Relaxed surfaces of BaCa4Pt2In (C2/m)

Miller indices refer to the conventional cell with roughly a = 11.2 Å, b = 11.4 Å, c = 9.2 Å, beta = 126.1°. A slab's termination, or an adsorbate's site, needn't be the most stable one. Unless it was free, the lattice is the bulk crystal's, which may come from another functional.

A (10-1) slab with Ba7Ca2InPt2 beyond the crystal's formula (Ba12Ca22In6Pt12), relaxed in r2SCAN:
52
Lattice="9.4493 0 0 0 11.4634 0 0 0 30.0305" pbc="T T F"
Ba 4.378 0 7.732
Ba 1.665 3.25 7.937
Ba 1.665 8.214 7.937
Ca 9.008 5.732 9.539
Ca 5.108 3.901 9.568
Pt 2.522 5.732 9.564
Ca 5.108 7.563 9.568
Ba 0.73 0 10.2
Pt 3.512 1.558 10.302
Pt 3.512 9.905 10.302
In 8.188 2.974 10.71
In 8.188 8.49 10.71
Ba 6.296 0 10.874
Ca 1.962 3.7 11.705
Pt 4.266 5.732 11.745
Ca 1.962 7.763 11.705
Ca 7.099 5.732 12.455
Ca 5.19 2.841 12.862
Ca 5.19 8.622 12.862
Ca 3.141 0 13.269
Ca 8.516 1.895 13.84
Ca 8.516 9.569 13.84
Pt 6.065 0 13.94
In 2.221 2.665 15.015
Pt 6.946 4.131 15.015
Ba 4.147 5.732 14.969
Pt 6.946 7.332 15.015
In 2.221 8.799 15.015
Ba 0.295 5.732 15.062
Pt 7.827 0 16.09
Ca 5.376 1.895 16.191
Ca 5.376 9.569 16.191
Ca 1.301 0 16.762
Ca 8.701 2.841 17.169
Ca 8.701 8.622 17.169
Ca 6.792 5.732 17.576
Ca 2.48 3.7 18.326
Pt 0.176 5.732 18.285
Ca 2.48 7.763 18.326
Ba 7.596 0 19.156
In 5.703 2.974 19.32
In 5.703 8.49 19.32
Pt 0.93 1.558 19.728
Pt 0.93 9.905 19.728
Ba 3.712 0 19.83
Ca 8.784 3.901 20.462
Pt 1.92 5.732 20.467
Ca 4.883 5.732 20.491
Ca 8.784 7.563 20.462
Ba 2.778 3.25 22.094
Ba 2.778 8.214 22.094
Ba 0.064 0 22.298

A (10-1) slab with Ba4 beyond the crystal's formula (Ba10Ca24In6Pt12), relaxed in r2SCAN:
52
Lattice="9.4493 0 0 0 11.4634 0 0 0 30.0305" pbc="T T F"
Ca 4.01 0 8.03
Ba 1.68 3.232 7.961
Ba 1.68 8.231 7.961
Ca 5.127 3.884 9.544
Ca 9.022 5.732 9.536
Ca 5.127 7.579 9.544
Pt 2.54 5.732 9.554
Ba 0.766 0 10.314
Pt 3.518 1.588 10.353
Pt 3.518 9.875 10.353
In 8.204 2.987 10.734
In 8.204 8.477 10.734
Ba 6.307 0 10.784
Ca 1.967 3.724 11.727
Pt 4.283 5.732 11.72
Ca 1.967 7.74 11.727
Ca 7.112 5.732 12.45
Ca 5.205 2.835 12.839
Ca 5.205 8.629 12.839
Ca 3.178 0 13.282
Pt 6.08 0 13.921
Ca 8.513 1.895 13.857
Ca 8.513 9.569 13.857
In 2.221 2.663 15.015
Pt 6.946 4.134 15.015
Ba 4.156 5.732 14.951
Pt 6.946 7.33 15.015
In 2.221 8.8 15.015
Ba 0.286 5.732 15.08
Pt 7.811 0 16.109
Ca 5.378 1.895 16.174
Ca 5.378 9.569 16.174
Ca 1.264 0 16.749
Ca 8.686 2.835 17.192
Ca 8.686 8.629 17.192
Ca 6.78 5.732 17.58
Ca 2.476 3.724 18.304
Pt 0.159 5.732 18.311
Ca 2.476 7.74 18.304
Ba 7.584 0 19.246
In 5.688 2.987 19.296
In 5.688 8.477 19.296
Ba 3.676 0 19.717
Pt 0.924 1.588 19.677
Pt 0.924 9.875 19.677
Ca 8.765 3.884 20.486
Pt 1.902 5.732 20.476
Ca 4.869 5.732 20.495
Ca 8.765 7.579 20.486
Ca 0.432 0 22.001
Ba 2.762 3.232 22.07
Ba 2.762 8.231 22.07

A (10-1) slab with Ba8In2Pt4 beyond the crystal's formula (Ba12Ca16In6Pt12), relaxed in r2SCAN:
46
Lattice="9.4493 0 0 0 11.4634 0 0 0 27.8892" pbc="T T F"
Ba 5.828 0 7.636
Ba 1.272 2.111 8.073
Ba 1.272 9.353 8.073
Pt 8.594 0 8.675
Ba 6.888 5.732 8.748
In 4.655 2.732 9.645
Ba 2.822 5.732 9.62
In 4.655 8.731 9.645
Pt 0.029 4.315 9.778
Pt 0.029 7.148 9.778
Ca 7.813 2.067 10.626
Ca 7.813 9.396 10.626
Pt 0.822 0 10.766
Ca 3.699 0 11.24
Ca 1.685 2.853 11.763
Ca 1.685 8.611 11.763
Ca 9.104 5.732 12.309
Ca 5.004 3.837 12.763
Pt 2.598 5.732 12.85
Ca 5.004 7.626 12.763
Ba 0.705 0 13.885
Pt 3.473 1.572 13.945
In 8.198 3.021 13.945
In 8.198 8.442 13.945
Pt 3.473 9.892 13.945
Ba 6.24 0 14.004
Pt 4.348 5.732 15.04
Ca 1.942 3.837 15.126
Ca 1.942 7.626 15.126
Ca 7.291 5.732 15.58
Ca 5.261 2.853 16.126
Ca 5.261 8.611 16.126
Ca 3.247 0 16.65
Pt 6.124 0 17.124
Ca 8.582 2.067 17.263
Ca 8.582 9.396 17.263
Pt 6.916 4.315 18.111
Pt 6.916 7.148 18.111
In 2.291 2.732 18.244
In 2.291 8.731 18.244
Ba 4.124 5.732 18.269
Ba 0.057 5.732 19.141
Pt 7.801 0 19.214
Ba 5.674 2.111 19.816
Ba 5.674 9.353 19.816
Ba 1.118 0 20.254

A (10-1) slab with Ba5Ca2InPt2 beyond the crystal's formula (Ba10Ca22In6Pt12), relaxed in r2SCAN:
50
Lattice="9.4493 0 0 0 11.4634 0 0 0 28.9598" pbc="T T F"
Ba 4.353 3.012 7.569
Ba 4.353 8.452 7.569
Ca 2.137 5.732 8.924
Pt 5.066 5.732 9.015
Ca 7.629 3.935 9.102
Ca 7.629 7.529 9.102
Ba 8.622 0 9.72
Pt 5.988 1.589 10.028
Pt 5.988 9.874 10.028
Ba 3.26 0 10.063
In 1.246 2.973 10.166
In 1.246 8.491 10.166
Ca 4.478 3.737 11.249
Pt 6.799 5.732 11.226
Ca 4.478 7.726 11.249
Ca 0.192 5.732 11.908
Ca 7.749 2.759 12.27
Ca 7.749 8.704 12.27
Ca 5.747 0 12.8
Pt 8.611 0 13.343
Ca 1.546 1.878 13.326
Ca 1.546 9.586 13.326
Ba 6.684 5.732 14.395
In 4.725 2.67 14.48
Pt 0 4.12 14.48
Pt 0 7.343 14.48
In 4.725 8.793 14.48
Ba 2.765 5.732 14.565
Pt 0.838 0 15.617
Ca 7.903 1.878 15.634
Ca 7.903 9.586 15.634
Ca 3.702 0 16.16
Ca 1.7 2.759 16.689
Ca 1.7 8.704 16.689
Ca 9.257 5.732 17.052
Ca 4.971 3.737 17.711
Pt 2.65 5.732 17.734
Ca 4.971 7.726 17.711
In 8.203 2.973 18.794
In 8.203 8.491 18.794
Ba 6.19 0 18.897
Pt 3.461 1.589 18.932
Pt 3.461 9.874 18.932
Ba 0.827 0 19.24
Ca 1.82 3.935 19.857
Pt 4.383 5.732 19.945
Ca 1.82 7.529 19.857
Ca 7.312 5.732 20.036
Ba 5.097 3.012 21.391
Ba 5.097 8.452 21.391

A (10-1) slab with Ba6Ca2 beyond the crystal's formula (Ba18Ca50In12Pt24), relaxed in r2SCAN:
104
Lattice="9.4493 0 0 0 22.9269 0 0 0 30.0305" pbc="T T F"
Ba 4.197 11.463 7.695
Ca 4.016 0 8.021
Ba 1.713 3.278 7.958
Ba 1.713 19.649 7.958
Ca 1.88 8.165 8.267
Ca 1.88 14.762 8.267
Ca 9.044 5.796 9.494
Ca 9.044 17.131 9.494
Ca 5.132 3.869 9.574
Pt 2.547 5.732 9.595
Ca 5.121 7.537 9.57
Ca 5.121 15.39 9.57
Pt 2.547 17.195 9.595
Ca 5.132 19.058 9.574
Ba 0.698 11.463 10.117
Pt 3.449 9.819 10.243
Pt 3.449 13.108 10.243
Ba 0.763 0 10.258
Pt 3.521 1.572 10.355
Pt 3.521 21.355 10.355
In 8.223 3.01 10.69
In 8.174 8.495 10.748
In 8.174 14.432 10.748
In 8.223 19.917 10.69
Ba 6.319 0 10.788
Ba 6.227 11.463 10.847
Ca 1.957 3.708 11.733
Ca 1.946 7.752 11.744
Ca 1.946 15.175 11.744
Ca 1.957 19.219 11.733
Pt 4.281 5.726 11.751
Pt 4.281 17.201 11.751
Ca 7.121 5.723 12.443
Ca 7.121 17.204 12.443
Ca 5.199 2.832 12.857
Ca 5.188 8.618 12.871
Ca 5.188 14.309 12.871
Ca 5.199 20.095 12.857
Ca 3.121 11.463 13.237
Ca 3.166 0 13.273
Ca 8.519 1.896 13.835
Ca 8.519 21.031 13.835
Pt 6.091 0 13.916
Ca 8.504 9.585 13.851
Pt 6.045 11.463 13.934
Ca 8.504 13.342 13.851
In 2.226 2.659 15.011
Pt 6.948 4.131 15.015
Ba 4.155 5.728 14.961
Pt 6.943 7.332 15.016
In 2.216 8.805 15.02
In 2.216 14.122 15.02
Pt 6.943 15.595 15.016
Ba 4.155 17.198 14.961
Pt 6.948 18.796 15.015
In 2.226 20.268 15.011
Ba 0.287 5.735 15.069
Ba 0.287 17.192 15.069
Pt 7.846 0 16.096
Pt 7.8 11.463 16.115
Ca 5.387 1.878 16.179
Ca 5.372 9.567 16.196
Ca 5.372 13.36 16.196
Ca 5.387 21.049 16.179
Ca 1.321 0 16.794
Ca 1.276 11.463 16.758
Ca 8.703 2.845 17.159
Ca 8.693 8.632 17.174
Ca 8.693 14.295 17.174
Ca 8.703 20.082 17.159
Ca 6.77 5.74 17.587
Ca 6.77 17.186 17.587
Ca 2.496 3.712 18.286
Pt 0.161 5.737 18.28
Ca 2.485 7.756 18.297
Ca 2.485 15.171 18.297
Pt 0.161 17.189 18.28
Ca 2.496 19.215 18.286
Ba 7.665 0 19.184
Ba 7.572 11.463 19.243
In 5.717 2.969 19.283
In 5.668 8.454 19.34
In 5.668 14.473 19.34
In 5.717 19.958 19.283
Pt 0.921 9.892 19.676
Pt 0.921 13.035 19.676
Pt 0.993 1.645 19.788
Ba 3.679 11.463 19.773
Pt 0.993 21.282 19.788
Ba 3.745 0 19.914
Pt 1.895 5.731 20.436
Pt 1.895 17.195 20.436
Ca 8.77 3.927 20.461
Ca 4.847 5.668 20.537
Ca 8.759 7.594 20.457
Ca 8.759 15.333 20.457
Ca 4.847 17.259 20.537
Ca 8.77 19 20.461
Ca 2.562 3.299 21.763
Ca 2.562 19.628 21.763
Ca 0.426 11.463 22.01
Ba 2.729 8.185 22.072
Ba 2.729 14.742 22.072
Ba 0.246 0 22.336

A (10-1) slab with Ba7InPt2 beyond the crystal's formula (Ba12Ca20In6Pt12), relaxed in r2SCAN:
50
Lattice="9.4493 0 0 0 11.4634 0 0 0 28.9598" pbc="T T F"
Ba 4.461 2.747 7.582
Ba 4.461 8.717 7.582
Ba 2.044 5.732 8.345
Pt 5.142 5.732 8.929
Ca 7.59 3.934 9.098
Ca 7.59 7.53 9.098
Ba 8.646 0 9.663
Pt 5.984 1.529 10.034
Pt 5.984 9.935 10.034
Ba 3.196 0 10.22
In 1.225 2.966 10.175
In 1.225 8.497 10.175
Ca 4.473 3.76 11.203
Pt 6.803 5.732 11.23
Ca 4.473 7.703 11.203
Ca 0.233 5.732 11.854
Ca 7.757 2.762 12.252
Ca 7.757 8.701 12.252
Ca 5.771 0 12.828
Pt 8.621 0 13.338
Ca 1.539 1.895 13.354
Ca 1.539 9.568 13.354
Ba 6.684 5.732 14.37
In 4.725 2.671 14.48
Pt 0 4.149 14.48
Pt 0 7.314 14.48
In 4.725 8.793 14.48
Ba 2.766 5.732 14.59
Pt 0.828 0 15.622
Ca 7.91 1.895 15.606
Ca 7.91 9.568 15.606
Ca 3.679 0 16.132
Ca 1.692 2.762 16.708
Ca 1.692 8.701 16.708
Ca 9.216 5.732 17.106
Pt 2.646 5.732 17.73
Ca 4.976 3.76 17.756
Ca 4.976 7.703 17.756
Ba 6.253 0 18.74
In 8.224 2.966 18.785
In 8.224 8.497 18.785
Pt 3.466 1.529 18.926
Pt 3.466 9.935 18.926
Ba 0.804 0 19.297
Ca 1.859 3.934 19.862
Ca 1.859 7.53 19.862
Pt 4.307 5.732 20.031
Ba 7.405 5.732 20.615
Ba 4.988 2.747 21.377
Ba 4.988 8.717 21.377

A (10-1) slab with Ba12In2Pt4 beyond the crystal's formula (Ba22Ca40In12Pt24), relaxed in r2SCAN:
98
Lattice="11.4634 0 0 0 18.8986 0 0 0 28.9598" pbc="T T F"
Ba 2.814 14.37 7.543
Ba 8.563 5.031 7.648
Ba 8.641 14.435 7.578
Ba 5.324 7.162 8.215
Ba 5.693 16.899 8.36
Pt 5.728 13.744 8.932
Ca 3.836 2.239 9
Pt 5.966 4.293 9.078
Ca 7.541 11.245 9.071
Ca 3.937 11.285 9.137
Ca 7.545 1.829 9.161
Ba 0.362 6.112 9.553
Ba 11.447 0.792 9.802
Ba 11.452 10.246 9.798
In 8.481 8.091 9.957
Pt 1.565 12.925 10.046
Pt 9.911 12.919 10.033
Pt 9.943 3.474 10.073
Ba 0.03 15.694 10.14
In 8.486 17.645 10.181
In 2.963 17.757 10.186
Pt 1.49 3.426 10.301
In 2.981 8.339 10.361
Ca 3.757 5.044 11.225
Pt 5.777 12.088 11.222
Ca 7.706 14.437 11.205
Ca 3.778 14.455 11.194
Pt 5.709 2.665 11.281
Ca 7.793 5.02 11.262
Ca 5.8 9.185 11.812
Ca 5.724 18.698 11.869
Ca 2.789 1.743 12.313
Ca 8.704 1.715 12.314
Ca 2.797 11.17 12.3
Ca 8.683 11.179 12.264
Ca 11.444 3.796 12.799
Ca 11.459 13.151 12.812
Ca 9.598 7.889 13.227
Ca 1.854 7.874 13.333
Pt 11.45 10.293 13.322
Ca 9.578 17.382 13.34
Pt 11.454 0.871 13.381
Ca 1.883 17.392 13.363
Ba 5.75 2.772 14.39
Pt 7.341 9.43 14.429
Ba 5.744 12.197 14.383
Pt 4.122 0.019 14.531
Pt 7.32 0.013 14.494
In 2.69 4.702 14.462
In 8.773 4.747 14.498
Pt 4.144 9.436 14.466
In 2.677 14.168 14.467
In 8.787 14.18 14.493
Ba 5.713 6.677 14.57
Ba 5.719 16.151 14.577
Ca 9.61 1.575 15.627
Pt 0.01 8.578 15.579
Ca 1.885 10.966 15.62
Ca 9.581 10.956 15.597
Pt 0.014 18.055 15.638
Ca 1.865 1.56 15.733
Ca 0.004 15.197 16.148
Ca 0.019 5.654 16.161
Ca 2.76 7.735 16.646
Ca 8.675 7.707 16.647
Ca 2.78 17.168 16.696
Ca 8.667 17.178 16.66
Ca 5.663 0.265 17.148
Ca 5.74 9.65 17.091
Ca 3.67 4.429 17.698
Ca 7.707 4.406 17.735
Pt 5.755 6.784 17.679
Pt 5.686 16.26 17.738
Ca 3.757 13.911 17.755
Ca 7.686 13.893 17.766
In 8.482 1.11 18.599
Pt 9.973 6.023 18.659
In 8.501 10.591 18.774
In 2.977 10.703 18.778
Ba 11.433 12.654 18.82
Pt 1.521 5.975 18.887
Pt 1.552 15.429 18.927
Pt 9.898 15.423 18.914
In 2.983 1.358 19.003
Ba 0.017 8.657 19.157
Ba 0.011 18.102 19.162
Ba 11.102 3.338 19.407
Ca 3.918 7.621 19.799
Ca 7.526 17.063 19.823
Pt 5.497 5.156 19.882
Ca 3.922 17.102 19.889
Ca 7.627 7.211 19.96
Pt 5.735 14.604 20.028
Ba 5.771 11.449 20.6
Ba 6.14 2.288 20.745
Ba 2.901 4.418 21.312
Ba 2.822 13.913 21.382
Ba 8.649 13.978 21.417

A (10-1) slab with Ba5InPt2 beyond the crystal's formula (Ba10Ca20In6Pt12), relaxed in r2SCAN:
48
Lattice="9.4493 0 0 0 11.4634 0 0 0 28.9598" pbc="T T F"
Ba 7.908 8.626 7.658
Ba 5.752 0.396 8.231
Ca 1.249 1.906 9.024
Ca 1.698 9.65 9.134
Pt 8.65 11.223 9.076
Ba 6.811 5.347 9.55
Ba 2.709 5.768 9.904
In 4.857 8.722 9.973
Pt 0.004 7.253 10.079
In 4.491 2.741 10.327
Pt 0.036 4.235 10.318
Ca 7.864 1.956 11.219
Ca 7.909 9.405 11.263
Pt 0.822 11.452 11.276
Ca 3.707 11.408 11.82
Ca 1.711 2.918 12.337
Ca 1.727 8.506 12.325
Ca 9.118 5.755 12.801
Ca 5.014 7.599 13.233
Ca 5.006 3.872 13.33
Pt 2.6 5.759 13.364
In 8.211 3.032 14.446
Pt 3.479 9.856 14.445
Ba 0.719 11.442 14.395
Pt 3.467 1.607 14.515
In 8.184 8.432 14.514
Ba 6.227 0.021 14.565
Pt 4.346 5.704 15.596
Ca 1.94 7.591 15.63
Ca 1.931 3.864 15.727
Ca 7.277 5.709 16.159
Ca 5.219 2.958 16.635
Ca 5.235 8.545 16.623
Ca 3.239 0.055 17.14
Pt 6.124 0.011 17.684
Ca 8.486 2.058 17.697
Ca 8.531 9.507 17.741
Pt 6.909 7.228 18.642
In 2.455 8.722 18.633
Pt 6.942 4.21 18.881
In 2.089 2.742 18.987
Ba 4.237 5.695 19.056
Ba 0.135 6.117 19.41
Ca 5.248 1.814 19.826
Pt 7.745 0.241 19.884
Ca 5.697 9.557 19.936
Ba 1.194 11.068 20.729
Ba 8.487 2.837 21.302

A (10-1) slab with Ba2Ca2 beyond the crystal's formula (Ba8Ca26In6Pt12), relaxed in r2SCAN:
52
Lattice="9.4493 0 0 0 11.4634 0 0 0 30.0305" pbc="T T F"
Ba 4.195 0 7.69
Ca 1.877 3.308 8.291
Ca 1.877 8.155 8.291
Ca 9.064 5.732 9.439
Ca 5.118 3.911 9.591
Pt 2.547 5.732 9.631
Ca 5.118 7.552 9.591
Ba 0.698 0 10.096
Pt 3.451 1.632 10.25
Pt 3.451 9.831 10.25
In 8.195 2.993 10.699
In 8.195 8.471 10.699
Ba 6.244 0 10.846
Ca 1.938 3.703 11.756
Pt 4.28 5.732 11.776
Ca 1.938 7.76 11.756
Ca 7.134 5.732 12.433
Ca 5.186 2.843 12.883
Ca 5.186 8.621 12.883
Ca 3.121 0 13.227
Ca 8.51 1.883 13.833
Ca 8.51 9.581 13.833
Pt 6.06 0 13.927
In 2.221 2.652 15.015
Pt 6.946 4.131 15.015
Ba 4.155 5.732 14.963
Pt 6.946 7.333 15.015
In 2.221 8.811 15.015
Ba 0.287 5.732 15.068
Pt 7.831 0 16.103
Ca 5.381 1.883 16.197
Ca 5.381 9.581 16.197
Ca 1.321 0 16.804
Ca 8.706 2.843 17.148
Ca 8.706 8.621 17.148
Ca 6.757 5.732 17.597
Ca 2.504 3.703 18.275
Pt 0.162 5.732 18.254
Ca 2.504 7.76 18.275
Ba 7.647 0 19.185
In 5.696 2.993 19.332
In 5.696 8.471 19.332
Pt 0.992 1.632 19.78
Pt 0.992 9.831 19.78
Ba 3.744 0 19.935
Ca 8.774 3.911 20.44
Pt 1.895 5.732 20.4
Ca 8.774 7.552 20.44
Ca 4.828 5.732 20.592
Ca 2.565 3.308 21.74
Ca 2.565 8.155 21.74
Ba 0.247 0 22.34

A (10-1) slab with Ba4Ca16Pt6 beyond the crystal's formula (Ba12Ca48In8Pt22), relaxed in r2SCAN:
90
Lattice="11.4634 0 0 0 18.8986 0 0 0 30.0305" pbc="T T F"
Ca 0 5.86 8.056
Ca 3.151 7.973 8.482
Ca 8.312 7.973 8.482
Ca 3.919 4.691 9.39
Ca 7.544 4.691 9.39
Ca 5.732 10.065 9.471
Pt 5.732 7.122 9.563
Ba 0 17.438 9.635
Ca 3.853 13.869 9.698
Ca 7.611 13.869 9.698
Pt 1.661 6.078 10.369
Pt 9.803 6.078 10.369
Ba 0 12.705 10.494
Ba 0 3.203 10.634
Ba 0 8.776 10.63
In 3.002 10.774 10.823
In 8.461 10.774 10.823
Pt 1.617 15.289 10.876
Pt 9.847 15.289 10.876
Pt 5.732 5.113 11.623
Ca 3.796 7.579 11.822
Ca 7.667 7.579 11.822
Pt 5.732 14.625 11.783
Ca 3.771 16.894 11.782
Ca 7.693 16.894 11.782
Ca 5.732 2.222 12.22
Ca 5.732 11.796 12.549
Ca 2.877 4.356 12.768
Ca 8.587 4.356 12.768
Ca 2.787 13.665 12.971
Ca 8.676 13.665 12.971
Ca 0 6.22 13.262
Ca 0 15.775 13.337
Ca 1.858 0.929 13.748
Ca 9.605 0.929 13.748
Pt 0 3.311 13.736
Ca 1.905 10.45 13.984
Ca 9.559 10.45 13.984
Pt 0 12.819 14.011
Pt 4.165 2.463 14.794
Pt 7.298 2.463 14.794
Ba 5.732 5.247 14.836
In 2.649 7.228 15.015
In 8.814 7.228 15.015
Ba 5.732 14.771 14.979
In 2.7 16.678 15.015
In 8.763 16.678 15.015
Ba 5.732 18.584 15.051
Ba 5.732 9.209 15.194
Pt 4.165 11.993 15.236
Pt 7.298 11.993 15.236
Pt 0 1.638 16.02
Ca 1.905 4.006 16.046
Ca 9.559 4.006 16.046
Pt 0 11.145 16.295
Ca 1.858 13.527 16.282
Ca 9.605 13.527 16.282
Ca 0 17.581 16.694
Ca 0 8.236 16.768
Ca 2.787 0.792 17.06
Ca 8.676 0.792 17.06
Ca 2.877 10.1 17.262
Ca 8.587 10.1 17.262
Ca 5.732 2.661 17.482
Ca 5.732 12.234 17.81
Ca 3.796 6.878 18.209
Ca 7.667 6.878 18.209
Ca 3.771 16.462 18.249
Ca 7.693 16.462 18.249
Pt 5.732 18.73 18.248
Pt 5.732 9.343 18.408
In 3.002 3.682 19.208
In 8.461 3.682 19.208
Pt 1.617 18.066 19.155
Pt 9.847 18.066 19.155
Ba 0 5.681 19.401
Ba 0 11.253 19.397
Ba 0 1.752 19.537
Pt 1.661 8.378 19.661
Pt 9.803 8.378 19.661
Ca 3.853 0.587 20.332
Ca 7.611 0.587 20.332
Ba 0 15.917 20.395
Pt 5.732 7.334 20.468
Ca 5.732 4.391 20.56
Ca 3.919 9.766 20.641
Ca 7.544 9.766 20.641
Ca 3.151 6.484 21.549
Ca 8.312 6.484 21.549
Ca 0 8.596 21.975
